Relaxed surfaces of Th3Sr2N6Na2 (R-3m)

Miller indices refer to the conventional cell with roughly a = 3.7 Å, c = 55.7 Å. A slab's termination, or an adsorbate's site, needn't be the most stable one. Unless it was free, the lattice is the bulk crystal's, which may come from another functional.

A (0001) slab (6 N, 2 Na, 2 Sr and 3 Th atoms), relaxed in r2SCAN+rVV10 with the first 5 atoms held:
13
Lattice="3.742 0 0 -1.871 3.2406 0 0 0 32.5609" pbc="T T F"
Sr 1.871 1.08 13.259
N 0 2.16 15.01
Th 0 0 16.28
N 1.871 1.08 17.551
Sr 0 2.16 19.301
Na 0 0 7.76
N 1.871 1.08 9.01
Th 0 2.16 10.234
N 0 0 11.509
N 0 0 21.052
Th 1.871 1.08 22.327
N 0 2.16 23.551
Na 0 0 24.801

A (0001) slab (12 N, 4 Na, 4 Sr and 6 Th atoms), relaxed in r2SCAN+rVV10 with the first 14 atoms held:
26
Lattice="3.742 0 0 -1.871 3.2406 0 0 0 50.9975" pbc="T T F"
Th 0 0 16.28
N 1.871 1.08 17.551
Sr 0 2.16 19.301
N 0 0 21.052
Th 1.871 1.08 22.325
N 0 2.16 23.573
Na 0 0 24.751
Na 0 2.16 26.247
N 0 0 27.425
Th 1.871 1.08 28.673
N 0 2.16 29.945
Sr 0 0 31.696
N 1.871 1.08 33.446
Th 0 2.16 34.717
Na 0 0 7.759
N 1.871 1.08 9.019
Th 0 2.16 10.236
N 0 0 11.519
Sr 1.871 1.08 13.257
N 0 2.16 15.017
N 0 0 35.981
Sr 1.871 1.08 37.741
N 0 2.16 39.479
Th 0 0 40.761
N 1.871 1.08 41.978
Na 0 2.16 43.238
